Relaxed point defects in SrKSiTe3 (Cmcm)

Each is one defect in a periodic cell, named by the atoms that it adds and removes. Nearby atoms may have rearranged, and its site needn't be the most stable one. Unless it was free, the lattice is the bulk crystal's, which may come from another functional.

Sr in place of one Si atom (K12Si11Sr13Te36, charge -1, atomic moments summing to 0.4 μB), relaxed in r2SCAN:
72
Lattice="-13.4234 0 0 -6.7117 11.7866 0 0 0 -17.8654" pbc="T T T"
Sr -4.49 0.043 -17.808
Sr -8.927 0.062 -17.78
Sr -11.151 3.871 -17.759
Sr -2.268 3.867 -17.768
Sr -4.543 7.826 -17.758
Sr -8.872 7.845 -17.743
Si -6.707 3.929 -16.683
Si -13.424 7.845 -16.678
Sr -6.665 11.694 -16.681
Te -6.692 1.558 -15.87
Te -8.765 5.136 -15.906
Te -4.644 5.124 -15.903
Te -15.485 9.069 -15.911
Te -11.368 9.073 -15.903
Te -13.422 5.464 -15.838
Te -10.926 1.42 -15.673
Te -2.453 1.381 -15.718
Te -6.69 8.819 -15.526
K -4.446 2.642 -13.363
K -8.903 2.671 -13.355
K -15.85 6.509 -13.442
K -10.991 6.493 -13.44
K -17.727 10.46 -13.429
K -9.065 10.452 -13.439
Te -11.36 1.21 -10.856
Te -6.696 1.556 -10.851
Te -13.419 5.482 -10.941
Te -15.496 9.066 -10.866
Te -11.358 9.071 -10.879
Te -6.701 9.413 -10.888
Te -2.069 1.198 -10.84
Te -8.778 5.172 -10.831
Te -4.651 5.171 -10.845
Si -13.419 0.001 -10.054
Si -6.711 3.954 -10.061
Si -13.423 7.858 -10.097
Sr -8.952 0.007 -8.908
Sr -15.643 3.929 -8.928
Sr -11.208 3.918 -8.921
Sr -8.936 7.884 -8.903
Sr -4.488 7.868 -8.89
Sr -11.184 11.774 -8.892
Si 0.001 -0.001 -7.707
Si -6.716 3.957 -7.717
Si -13.427 7.849 -7.747
Te -4.647 2.739 -6.957
Te -11.36 6.635 -6.963
Te -13.433 2.386 -6.881
Te -8.779 2.736 -6.944
Te -6.722 6.333 -6.873
Te -15.484 6.632 -6.947
Te -13.439 10.232 -6.909
Te -18.06 10.577 -6.915
Te -8.774 10.571 -6.904
K -10.951 1.382 -4.486
K -2.505 1.383 -4.501
K -9.121 5.303 -4.406
K -4.329 5.297 -4.405
K -11.143 9.138 -4.443
K -15.768 9.153 -4.426
Te -13.443 2.501 -2.213
Te -8.856 10.524 -2.118
Te -8.777 2.722 -1.974
Te -4.655 2.725 -1.975
Te -6.724 6.323 -2.01
Te -13.446 10.227 -1.977
Te -18.047 10.567 -2.038
Te -15.504 6.619 -1.904
Te -11.34 6.628 -1.897
Si -0.05 0.041 -1.822
Si -6.717 3.939 -1.17
Si -13.428 7.836 -1.155

Sr in place of one Te atom (K12Si12Sr13Te35, charge +2), loosely relaxed in r2SCAN:
72
Lattice="-13.4234 0 0 -6.7117 11.7866 0 0 0 -17.8654" pbc="T T T"
Sr -8.862 7.887 -17.794
Sr -11.157 11.768 -17.765
Si -6.776 3.887 -16.714
Si -13.388 7.812 -16.65
Si -13.067 0.281 -16.44
Te -6.787 1.492 -15.872
Te -8.881 5.045 -15.939
Te -4.756 5.157 -15.913
Te -15.491 8.982 -15.919
Te -1.995 1.327 -15.751
Te -13.415 5.357 -15.815
Te -11.348 9.014 -15.838
Te -6.601 9.551 -15.849
K -4.53 2.6 -13.482
K -9.09 10.325 -13.47
Sr -13.522 2.7 -13.417
K -8.831 2.681 -13.371
K -15.935 6.537 -13.447
K -10.908 6.535 -13.412
K -17.684 10.266 -13.433
Te -11.381 1.255 -11.186
Te -2.059 1.252 -11.059
Te -6.674 1.536 -10.98
Te -13.406 5.384 -11.042
Te -15.485 9.004 -10.967
Te -11.33 9.011 -10.962
Te -6.698 9.413 -11.006
Te -4.619 5.128 -10.942
Te -8.724 5.17 -10.922
Si -13.413 0.004 -10.227
Si -13.405 7.822 -10.202
Si -6.676 3.923 -10.133
Sr -15.603 11.764 -9.051
Sr -11.128 3.932 -8.971
Sr -11.21 11.753 -9.009
Sr -15.669 3.949 -8.931
Sr -4.484 7.83 -8.948
Sr -8.908 7.854 -8.932
Si -13.386 0.067 -7.865
Si -6.691 3.889 -7.786
Si -13.414 7.787 -7.839
Te -13.415 10.186 -7.058
Te -18.035 10.636 -7.114
Te -8.74 10.642 -7.101
Te -13.393 2.426 -7.017
Te -8.757 2.644 -7.044
Te -4.63 2.654 -7.022
Te -15.484 6.636 -7.001
Te -11.341 6.618 -7.025
Te -6.701 6.268 -6.94
K -11.139 1.328 -4.459
K -9.094 5.175 -4.504
K -4.336 5.198 -4.462
K -15.76 9.244 -4.464
K -10.981 9.218 -4.501
K -2.34 1.315 -4.439
Te -13.488 2.451 -1.962
Te -8.804 2.615 -1.956
Te -6.757 6.255 -2.018
Te -15.47 6.644 -1.958
Te -4.688 2.633 -1.933
Te -11.271 6.662 -1.942
Te -13.323 10.175 -1.95
Te -18.076 10.677 -1.851
Te -8.719 10.651 -1.772
Si -6.751 3.873 -1.194
Si -13.38 7.779 -1.15
Si -13.396 0.129 -0.929
Sr -11.217 3.944 -0.139
Sr -15.547 11.671 -0.077
Sr -2.318 3.954 -0.01
Sr -4.531 7.874 -0.046

Sr in place of one Te atom (K12Si12Sr13Te35, charge +4), loosely relaxed in r2SCAN:
72
Lattice="-13.4234 0 0 -6.7117 11.7866 0 0 0 -17.8654" pbc="T T T"
Sr -4.385 0.144 -17.674
Sr -9.031 0.154 -17.705
Si -13.425 8.839 -17.166
Si -6.708 4.017 -16.744
Si -13.412 0.212 -16.621
Te -4.641 5.248 -15.956
Te -8.756 5.282 -15.957
Te -6.714 1.648 -15.867
Te -15.523 9.111 -15.91
Te -11.322 9.077 -15.914
Te -6.706 9.615 -15.825
Te -11.413 1.538 -15.718
Te -1.988 1.536 -15.719
K -4.544 2.64 -13.375
K -8.864 2.661 -13.374
K -17.654 10.405 -13.366
K -9.183 10.401 -13.375
K -16.103 6.595 -13.313
K -10.731 6.582 -13.31
Sr -13.422 2.543 -13.093
Te -13.417 5.369 -11.146
Te -11.349 1.15 -10.966
Te -2.081 1.147 -10.968
Te -6.712 1.454 -10.963
Te -6.709 9.333 -11.029
Te -8.76 5.084 -10.894
Te -4.66 5.074 -10.905
Te -15.497 8.997 -10.935
Te -11.35 8.995 -10.946
Si -13.422 7.799 -10.2
Si -6.71 3.838 -10.118
Si -6.715 11.673 -10.146
Sr -11.149 3.881 -8.932
Sr -2.266 3.886 -8.941
Sr -8.924 7.8 -8.937
Sr -4.501 7.783 -8.942
Sr -15.601 11.703 -8.948
Sr -11.252 11.696 -8.947
Si -6.711 3.838 -7.775
Si -13.427 7.714 -7.829
Si -6.716 11.766 -7.795
Te -18.077 10.552 -7.058
Te -13.426 2.362 -7.014
Te -8.767 2.604 -7.007
Te -4.651 2.605 -7.018
Te -6.717 6.226 -6.962
Te -15.493 6.556 -7.012
Te -11.356 6.556 -7.018
Te -13.433 10.098 -6.994
Te -8.779 10.56 -7.044
K -11.084 1.376 -4.554
K -2.351 1.394 -4.552
K -9.058 5.17 -4.583
K -4.385 5.158 -4.582
K -15.924 9.204 -4.615
K -10.952 9.199 -4.607
Te -6.709 6.332 -2.083
Te -13.409 2.594 -1.977
Te -4.703 2.643 -2.005
Te -8.725 2.661 -2.019
Te -15.56 6.706 -2.045
Te -11.299 6.695 -2.027
Te -18.072 10.781 -1.866
Te -8.779 10.81 -1.867
Te -13.418 10.272 -1.609
Si -13.432 7.665 -1.269
Si -6.71 3.96 -1.227
Si -13.417 0.229 -1.116
Sr -10.992 3.979 -0.182
Sr -2.415 3.969 -0.197
Sr -8.853 7.995 -0.088
Sr -4.56 7.973 -0.066

Sr in place of one Te atom (K12Si12Sr13Te35, charge -2), relaxed in r2SCAN:
72
Lattice="-13.4234 0 0 -6.7117 11.7866 0 0 0 -17.8654" pbc="T T T"
Sr -17.871 7.946 -17.811
Sr -15.522 3.903 -17.714
Si -6.635 3.989 -16.794
Si -13.186 0.137 -16.458
Si -13.518 7.896 -16.337
Te -8.718 5.205 -16.082
Te -6.677 1.586 -16.012
Te -2.185 1.053 -15.885
Te -4.611 5.165 -15.872
Te -11.278 9.168 -15.924
Te -6.705 9.411 -15.889
Te -15.621 9.477 -15.95
Te -13.111 4.519 -15.603
K -15.452 6.634 -13.799
Sr -13.339 2.076 -13.697
K -11.073 6.43 -13.553
K -8.319 3.08 -13.467
K -4.312 2.471 -13.396
K -9.073 10.194 -13.372
K -17.78 10.272 -13.411
Te -10.788 1.617 -11.924
Te -13.507 5.403 -11.035
Te -15.536 8.958 -10.987
Te -1.816 1.162 -10.93
Te -6.628 1.505 -10.892
Te -4.57 5.073 -10.943
Te -11.361 8.963 -10.914
Te -8.659 5.269 -10.835
Te -6.698 9.354 -10.842
Si -13.468 7.785 -10.174
Si -6.65 3.915 -10.122
Si -19.76 11.768 -9.925
Sr -9.356 0.037 -9.336
Sr -11.231 3.715 -9.289
Sr -4.515 7.775 -8.953
Sr -11.158 11.713 -8.962
Sr -2.23 3.835 -8.93
Sr -8.925 7.878 -8.842
Si -6.737 3.852 -7.783
Si -13.478 7.797 -7.829
Si -6.896 11.606 -7.679
Te -8.866 2.643 -7.139
Te -11.436 6.492 -7.127
Te -13.579 10.21 -7.124
Te -13.427 2.292 -6.963
Te -4.681 2.629 -6.971
Te -15.519 6.575 -6.998
Te -6.708 6.218 -6.891
Te -18.126 10.471 -6.947
Te -8.995 10.477 -6.726
K -11.093 1.297 -4.534
K -9.178 5.316 -4.525
K -4.254 5.251 -4.455
K -11.304 9.108 -4.547
K -15.849 9.165 -4.459
K -2.338 1.357 -4.442
Te -8.698 2.784 -2.066
Te -6.66 6.388 -2.082
Te -13.444 10.259 -2.066
Te -13.392 2.399 -1.975
Te -4.536 2.769 -1.954
Te -8.713 10.642 -1.976
Te -11.399 6.772 -1.891
Te -18.073 10.671 -1.903
Te -15.453 6.66 -1.812
Si -6.617 4.007 -1.27
Si -13.422 0.059 -0.968
Si -13.458 7.963 -0.889
Sr -8.851 0.069 -0.175
Sr -11.145 4.033 -0.146
Sr -11.194 11.738 -0.086
Sr -8.92 7.973 -0.032

Sr in place of one Te atom (K12Si12Sr13Te35, charge -4), relaxed in r2SCAN:
72
Lattice="-13.4234 0 0 -6.7117 11.7866 0 0 0 -17.8654" pbc="T T T"
Sr -17.821 7.775 -17.801
Sr -15.48 11.728 -17.756
Sr -11.17 11.675 -17.836
Sr -9.014 7.398 -17.451
Si -6.693 11.672 -16.739
Si -6.658 4.125 -16.603
Si -13.456 7.279 -16.253
Te -11.379 1.2 -15.984
Te -1.963 1.304 -15.999
Te -4.229 5.029 -15.959
Te -6.58 1.607 -15.852
Te -15.507 9.017 -15.918
Te -11.354 9.075 -15.917
Te -6.692 9.331 -15.808
Te -10.247 5.029 -15.51
Sr -13.204 3.937 -14.98
K -8.895 2.729 -13.461
K -9.182 10.382 -13.46
K -4.195 2.664 -13.379
K -15.884 6.766 -13.366
K -17.621 10.436 -13.447
K -11.584 7.029 -13.124
Te -13.7 4.469 -11.913
Te -8.798 5.321 -10.998
Te -4.704 5.333 -10.953
Te -6.657 9.406 -10.97
Te -11.295 1.159 -10.913
Te -6.653 1.702 -10.868
Te -2.157 1.041 -10.82
Te -15.456 9.185 -10.805
Te -11.365 9.421 -10.717
Si -6.752 4.121 -10.125
Si -13.331 7.808 -10.107
Si -20.111 11.782 -10.13
Sr -11.44 4.171 -9.342
Sr -15.599 4.055 -9.237
Sr -8.976 7.99 -8.97
Sr -8.883 0.107 -8.898
Sr -17.849 7.969 -8.905
Sr -4.499 0.15 -8.716
Si -13.396 0.073 -7.777
Si -6.761 4.138 -7.777
Si -13.399 8.053 -7.783
Te -13.429 2.504 -7.066
Te -8.912 2.975 -7.135
Te -4.614 2.998 -7.041
Te -15.44 6.684 -7.017
Te -11.345 6.715 -7.007
Te -6.739 6.506 -6.901
Te -8.716 10.612 -6.918
Te -18.026 10.683 -6.945
Te -13.444 10.418 -6.725
K -2.417 1.289 -4.541
K -10.911 1.381 -4.501
K -9.052 5.36 -4.381
K -4.304 5.378 -4.414
K -15.686 9.2 -4.364
K -11.157 9.147 -4.323
Te -13.457 2.132 -2.187
Te -4.58 2.541 -2.161
Te -8.6 2.62 -2
Te -15.458 6.656 -1.996
Te -6.664 6.276 -1.938
Te -11.312 6.584 -1.898
Te -8.733 10.271 -1.873
Te -17.948 10.52 -1.921
Te -13.389 10.121 -1.789
Si -6.704 11.573 -1.229
Si -6.523 3.861 -1.097
Si -13.4 7.645 -0.78
Sr -11.165 3.726 -0.385
Sr -2.232 3.879 -0.376

Sr in place of one Te atom (K12Si12Sr13Te35, charge +3, atomic moments summing to 0.4 μB), loosely relaxed in r2SCAN:
72
Lattice="-13.4234 0 0 -6.7117 11.7866 0 0 0 -17.8654" pbc="T T T"
Sr -8.884 7.84 -17.856
Sr -4.403 0.002 -17.77
Si -6.755 3.873 -16.716
Si -20.061 11.759 -16.678
Si -13.369 7.829 -16.65
Te -6.778 1.473 -15.888
Te -8.862 5.038 -15.948
Te -4.714 5.116 -15.898
Te -15.477 9.017 -15.936
Te -11.312 9.028 -15.858
Te -13.404 5.379 -15.793
Te -6.635 9.425 -15.801
Te -1.83 1.365 -15.698
K -4.572 2.577 -13.443
K -15.953 6.589 -13.43
K -10.884 6.563 -13.394
K -17.645 10.264 -13.376
K -9.13 10.366 -13.413
K -8.795 2.695 -13.348
Sr -13.604 2.929 -13.124
Te -11.411 1.281 -11.188
Te -2.099 1.25 -10.989
Te -13.421 5.443 -10.967
Te -6.707 9.412 -11.022
Te -6.682 1.518 -10.944
Te -4.608 5.104 -10.931
Te -8.724 5.164 -10.91
Te -15.5 9.034 -10.938
Te -11.338 9.039 -10.941
Si -13.416 7.891 -10.152
Si -6.714 11.783 -10.217
Si -6.677 3.912 -10.12
Sr -15.624 11.776 -9.016
Sr -11.231 11.752 -8.951
Sr -11.125 3.937 -8.946
Sr -2.266 3.946 -8.869
Sr -4.498 7.822 -8.947
Sr -8.913 7.854 -8.932
Si -13.389 0.056 -7.854
Si -6.7 3.9 -7.773
Si -13.425 7.812 -7.796
Te -18.048 10.614 -7.107
Te -8.738 10.629 -7.09
Te -13.387 2.415 -7.008
Te -8.763 2.654 -7.03
Te -4.654 2.657 -6.992
Te -15.494 6.648 -6.984
Te -11.352 6.621 -7.024
Te -13.438 10.21 -7.016
Te -6.706 6.279 -6.937
K -10.989 9.211 -4.569
K -11.075 1.327 -4.513
K -2.384 1.347 -4.506
K -9.086 5.2 -4.518
K -4.341 5.221 -4.473
K -15.74 9.229 -4.489
Te -13.461 2.398 -1.988
Te -8.8 2.639 -1.967
Te -6.733 6.248 -2.022
Te -15.428 6.651 -1.973
Te -11.274 6.68 -2.005
Te -13.268 10.19 -1.977
Te -4.653 2.644 -1.929
Te -18.061 10.602 -1.912
Te -8.767 10.594 -1.913
Si -13.422 0.028 -1.163
Si -6.729 3.868 -1.194
Si -13.354 7.806 -1.152
Sr -11.201 4.018 -0.184
Sr -15.492 11.666 -0.151
Sr -4.486 7.807 -0.06
Sr -2.277 3.975 -0.027

Sr in place of one Te atom (K12Si12Sr13Te35, charge +1, atomic moments summing to 0.5 μB), loosely relaxed in r2SCAN:
72
Lattice="-13.4234 0 0 -6.7117 11.7866 0 0 0 -17.8654" pbc="T T T"
Sr -15.631 3.955 -17.784
Sr -8.918 7.896 -17.835
Sr -4.521 7.898 -17.843
Sr -11.187 11.766 -17.833
Si -6.728 3.923 -16.722
Si -13.446 7.855 -16.513
Si -13.158 0.209 -16.416
Te -6.79 1.519 -15.915
Te -8.811 5.1 -15.944
Te -4.695 5.152 -15.887
Te -11.319 9.093 -15.873
Te -15.567 9.202 -15.913
Te -6.699 9.482 -15.858
Te -2.121 1.207 -15.807
Te -13.247 5.023 -15.668
Sr -13.478 2.472 -13.633
K -15.746 6.568 -13.557
K -4.516 2.569 -13.501
K -10.951 6.545 -13.464
K -17.751 10.239 -13.472
K -9.145 10.302 -13.475
K -8.848 2.691 -13.413
Te -11.374 1.234 -11.173
Te -2.051 1.254 -11.072
Te -6.69 1.535 -10.98
Te -4.619 5.125 -10.966
Te -13.408 5.402 -11.011
Te -15.493 9.012 -10.962
Te -6.717 9.403 -11.009
Te -8.737 5.162 -10.925
Te -11.343 9.014 -10.944
Si -13.419 7.819 -10.18
Si -20.131 11.785 -10.237
Si -6.677 3.927 -10.144
Sr -11.147 3.934 -8.983
Sr -4.492 7.821 -8.973
Sr -15.615 11.763 -9.045
Sr -11.209 11.764 -9.016
Sr -15.671 3.954 -8.945
Sr -8.921 7.848 -8.942
Si -13.395 0.052 -7.874
Si -6.695 3.893 -7.795
Si -13.424 7.812 -7.822
Te -18.048 10.617 -7.114
Te -8.751 10.635 -7.1
Te -13.402 2.412 -7.017
Te -8.768 2.66 -7.05
Te -4.634 2.664 -7.016
Te -15.496 6.645 -6.998
Te -11.353 6.621 -7.021
Te -13.415 10.21 -7.037
Te -6.701 6.271 -6.945
K -9.102 5.23 -4.468
K -10.988 9.185 -4.465
K -11.115 1.321 -4.441
K -2.335 1.328 -4.418
K -4.305 5.24 -4.428
K -15.753 9.198 -4.417
Te -8.764 2.682 -1.975
Te -6.723 6.306 -2.021
Te -13.333 10.194 -2.006
Te -13.446 2.434 -1.95
Te -4.614 2.705 -1.917
Te -15.485 6.663 -1.874
Te -11.342 6.659 -1.918
Te -18.084 10.654 -1.865
Te -8.72 10.652 -1.83
Si -6.697 3.924 -1.202
Si -13.41 7.837 -1.039
Si -13.4 0.104 -0.93
Sr -11.183 3.955 -0.091
Sr -15.536 11.708 -0.146

Sr in place of one Te atom (K12Si12Sr13Te35, charge -3, atomic moments summing to 0.2 μB), relaxed in r2SCAN:
72
Lattice="-13.4234 0 0 -6.7117 11.7866 0 0 0 -17.8654" pbc="T T T"
Sr -11.137 11.703 -17.859
Sr -17.837 7.766 -17.801
Sr -15.487 11.764 -17.758
Sr -9.009 7.415 -17.445
Si -6.682 11.648 -16.743
Si -6.644 4.118 -16.579
Si -13.434 7.423 -16.302
Te -11.38 1.175 -15.968
Te -1.954 1.241 -15.969
Te -4.209 5.01 -15.972
Te -6.545 1.591 -15.865
Te -15.498 9.049 -15.914
Te -11.403 9.121 -15.892
Te -6.686 9.319 -15.787
Te -10.239 5.044 -15.534
Sr -13.199 3.902 -14.969
K -8.88 2.732 -13.476
K -4.169 2.658 -13.352
K -17.618 10.446 -13.408
K -9.163 10.378 -13.413
K -15.937 6.76 -13.346
K -11.574 7.001 -13.095
Te -13.737 4.459 -11.925
Te -8.807 5.321 -10.994
Te -4.728 5.338 -10.95
Te -6.651 9.404 -10.958
Te -11.307 1.172 -10.914
Te -6.66 1.708 -10.869
Te -2.16 1.044 -10.802
Te -15.43 9.161 -10.784
Te -11.383 9.411 -10.697
Si -6.766 4.12 -10.122
Si -13.321 7.772 -10.086
Si -20.112 11.783 -10.134
Sr -11.468 4.188 -9.355
Sr -15.613 4.062 -9.238
Sr -8.978 7.996 -8.967
Sr -8.893 0.108 -8.906
Sr -17.844 7.97 -8.896
Sr -4.511 0.146 -8.709
Si -13.399 0.076 -7.786
Si -6.776 4.13 -7.78
Si -13.4 8.078 -7.775
Te -13.435 2.501 -7.066
Te -8.924 2.976 -7.133
Te -4.631 2.999 -7.048
Te -15.423 6.69 -7.015
Te -11.36 6.728 -7.012
Te -6.744 6.497 -6.908
Te -8.71 10.614 -6.916
Te -18.034 10.688 -6.947
Te -13.457 10.432 -6.704
K -2.414 1.299 -4.567
K -10.909 1.382 -4.523
K -9.053 5.35 -4.411
K -4.311 5.376 -4.438
K -15.725 9.188 -4.385
K -11.108 9.164 -4.374
Te -13.446 2.107 -2.217
Te -4.586 2.543 -2.181
Te -8.582 2.619 -1.997
Te -15.434 6.646 -1.978
Te -6.671 6.245 -1.929
Te -11.32 6.619 -1.909
Te -8.728 10.255 -1.866
Te -17.941 10.512 -1.908
Te -13.387 10.089 -1.824
Si -6.699 11.566 -1.232
Si -6.509 3.841 -1.072
Si -13.391 7.702 -0.837
Sr -11.188 3.73 -0.385
Sr -2.2 3.827 -0.362

Si in place of one K atom (K11Si13Sr12Te36, charge +1), relaxed in r2SCAN:
72
Lattice="-13.4234 0 0 -6.7117 11.7866 0 0 0 -17.8654" pbc="T T T"
Sr -8.982 0.035 -17.857
Sr -4.495 0.074 -17.849
Sr -2.269 3.892 -17.831
Si -0.027 0.029 -16.667
Si -6.651 3.935 -16.723
Si -13.498 7.891 -16.733
Te -11.391 1.257 -15.884
Te -8.855 5.227 -15.905
Te -4.677 5.199 -15.858
Te -15.495 9.076 -15.866
Te -6.714 9.427 -15.85
Te -2.105 1.205 -15.843
Te -6.763 1.605 -15.816
Te -13.281 5.542 -15.752
Te -11.342 8.887 -15.787
Si -10.992 6.48 -14.602
K -4.342 2.563 -13.291
K -9.227 2.726 -13.296
K -9.042 10.338 -13.257
K -17.742 10.475 -13.304
K -15.796 6.544 -13.221
Te -13.372 5.467 -10.98
Te -11.34 1.207 -10.872
Te -2.039 1.198 -10.901
Te -6.759 1.562 -10.947
Te -4.638 5.134 -10.882
Te -8.748 5.209 -10.934
Te -11.343 9.047 -10.932
Te -15.461 9.085 -10.857
Te -6.657 9.39 -10.908
Si -6.737 3.951 -10.113
Si -13.385 7.835 -10.128
Si -20.113 11.778 -10.094
Sr -15.616 3.932 -8.957
Sr -11.155 3.956 -8.971
Sr -11.208 11.767 -8.978
Sr -8.934 0.003 -8.898
Sr -17.876 7.837 -8.905
Sr -8.935 7.87 -8.947
Si -6.708 3.927 -7.764
Si -13.399 7.847 -7.771
Si -13.415 0.002 -7.745
Te -8.771 2.72 -6.959
Te -4.641 2.698 -7.001
Te -11.337 6.641 -6.967
Te -8.78 10.587 -6.974
Te -13.399 2.395 -6.944
Te -6.705 6.31 -6.923
Te -15.452 6.628 -6.949
Te -13.408 10.228 -6.919
Te -18.074 10.56 -6.946
K -2.383 1.376 -4.56
K -9.095 5.288 -4.552
K -4.313 5.259 -4.56
K -11.076 1.366 -4.529
K -15.804 9.217 -4.515
K -11.019 9.222 -4.533
Te -13.48 2.418 -1.998
Te -8.76 2.724 -1.984
Te -6.696 6.337 -2.049
Te -18.105 10.621 -1.952
Te -4.647 2.745 -1.943
Te -15.481 6.617 -1.911
Te -11.335 6.67 -1.943
Te -13.416 10.248 -1.949
Te -8.831 10.649 -1.948
Si -0.036 0.041 -1.151
Si -6.725 3.97 -1.213
Si -13.415 7.85 -1.209
Sr -11.182 3.888 -0.086
Sr -8.866 7.913 -0.086
Sr -4.498 7.899 -0.019

Si in place of one K atom (K11Si13Sr12Te36, charge -1), relaxed in r2SCAN:
72
Lattice="-13.4234 0 0 -6.7117 11.7866 0 0 0 -17.8654" pbc="T T T"
Sr -8.874 7.842 -17.839
Sr -11.251 11.776 -17.782
Si -13.413 0.018 -16.707
Si -6.751 4.077 -16.673
Si -13.519 7.733 -16.715
Te -11.376 1.25 -15.905
Te -2.079 1.194 -15.902
Te -6.789 1.652 -15.851
Te -4.615 5.214 -15.912
Te -13.563 5.384 -15.895
Te -15.486 9.107 -15.936
Te -6.618 9.429 -15.9
Te -11.344 8.854 -15.829
Te -9.122 5.177 -15.723
Si -9.975 7.192 -14.307
K -4.36 2.604 -13.419
K -15.691 6.546 -13.381
K -8.995 10.327 -13.376
K -17.692 10.435 -13.392
K -9.265 2.704 -13.318
Te -11.344 1.194 -10.87
Te -2.054 1.195 -10.9
Te -6.745 1.564 -10.95
Te -4.623 5.119 -10.882
Te -8.746 5.188 -10.929
Te -13.42 5.46 -10.919
Te -15.489 9.068 -10.858
Te -11.371 9.053 -10.902
Te -6.659 9.397 -10.912
Si -6.727 3.949 -10.109
Si -13.408 7.836 -10.106
Si -20.126 11.778 -10.093
Sr -11.174 3.96 -8.976
Sr -8.948 7.866 -8.972
Sr -11.214 11.76 -8.977
Sr -15.634 3.925 -8.925
Sr -4.467 7.827 -8.915
Sr -15.642 11.785 -8.915
Si -6.715 3.918 -7.761
Si -13.419 7.851 -7.756
Si -13.42 -0.001 -7.743
Te -8.79 2.724 -6.962
Te -4.656 2.681 -6.983
Te -11.342 6.649 -6.961
Te -18.069 10.565 -6.955
Te -8.782 10.577 -6.971
Te -13.4 2.384 -6.921
Te -6.723 6.303 -6.924
Te -15.479 6.639 -6.936
Te -13.42 10.235 -6.91
K -2.398 1.337 -4.489
K -11.03 1.37 -4.467
K -4.371 5.228 -4.487
K -9.114 5.297 -4.467
K -15.811 9.229 -4.474
K -11.057 9.22 -4.459
Te -13.468 2.39 -2.053
Te -15.499 6.613 -2.077
Te -4.707 2.627 -2.018
Te -6.7 6.325 -2.034
Te -11.346 6.674 -1.952
Te -13.445 10.228 -1.962
Te -18.086 10.603 -1.991
Te -8.827 2.794 -1.927
Te -8.821 10.587 -1.913
Si -0.019 0.02 -1.19
Si -6.703 3.943 -1.156
Si -13.464 7.818 -1.192
Sr -2.319 3.908 -0.057
Sr -17.856 7.868 -0.056
Sr -8.964 0.062 -0.001
Sr -11.311 3.958 -0.004

Si in place of one K atom (K11Si13Sr12Te36, charge -3), loosely relaxed in r2SCAN:
72
Lattice="-13.4234 0 0 -6.7117 11.7866 0 0 0 -17.8654" pbc="T T T"
Sr -4.545 7.728 -17.842
Sr -11.397 4.142 -17.616
Sr -9.323 7.955 -17.643
Si -0.032 0 -16.74
Si -6.865 3.887 -16.689
Si -13.451 7.416 -16.656
Te -2.047 1.321 -16.068
Te -4.665 4.937 -16.062
Te -14.133 5.036 -16.117
Te -15.498 8.997 -16.077
Te -11.386 1.173 -15.912
Te -6.875 1.484 -15.855
Te -8.851 5.242 -15.862
Te -6.692 9.4 -15.932
Te -11.027 9.842 -15.518
Si -11.584 7.332 -15.365
K -17.58 10.258 -13.568
K -4.301 2.532 -13.547
K -9.263 2.796 -13.469
K -14.243 7.193 -13.434
K -8.692 10.514 -13.334
Te -6.631 1.527 -10.891
Te -6.525 9.386 -10.855
Te -11.247 1.188 -10.826
Te -1.964 1.204 -10.794
Te -8.697 5.099 -10.825
Te -4.561 5.092 -10.847
Te -11.333 9.123 -10.837
Te -13.244 5.45 -10.704
Te -15.432 9.015 -10.718
Si -6.632 3.906 -10.045
Si -13.305 7.856 -9.959
Si -20.022 11.773 -10.041
Sr -8.897 7.862 -8.996
Sr -15.549 3.946 -8.88
Sr -15.547 11.764 -8.878
Sr -11.125 11.785 -8.856
Sr -11.053 3.893 -8.812
Sr -17.835 7.759 -8.834
Si -6.642 3.899 -7.701
Si -20.05 11.755 -7.696
Si -13.342 7.864 -7.626
Te -13.349 2.346 -6.855
Te -4.535 2.757 -6.907
Te -6.752 6.291 -6.894
Te -11.232 6.68 -6.903
Te -17.979 10.535 -6.932
Te -8.684 10.525 -6.921
Te -8.659 2.644 -6.846
Te -15.393 6.617 -6.84
Te -13.351 10.255 -6.801
K -10.998 1.252 -4.379
K -2.384 1.34 -4.412
K -9.168 5.22 -4.357
K -4.547 5.345 -4.361
K -15.787 9.232 -4.396
K -11.026 9.173 -4.322
Te -5.056 2.575 -2.241
Te -13.374 2.345 -2.085
Te -15.659 6.625 -2.147
Te -11.476 6.552 -2.073
Te -13.47 10.131 -1.96
Te -18.161 10.445 -2.01
Te -8.867 10.608 -1.958
Te -9.105 2.758 -1.856
Te -6.938 6.322 -1.922
Si -6.96 3.899 -1.172
Si -6.742 11.76 -1.225
Si -13.543 7.694 -1.142
Sr -2.514 3.755 -0.455
Sr -4.616 0.064 -0.016
Sr -15.735 11.713 -0.025
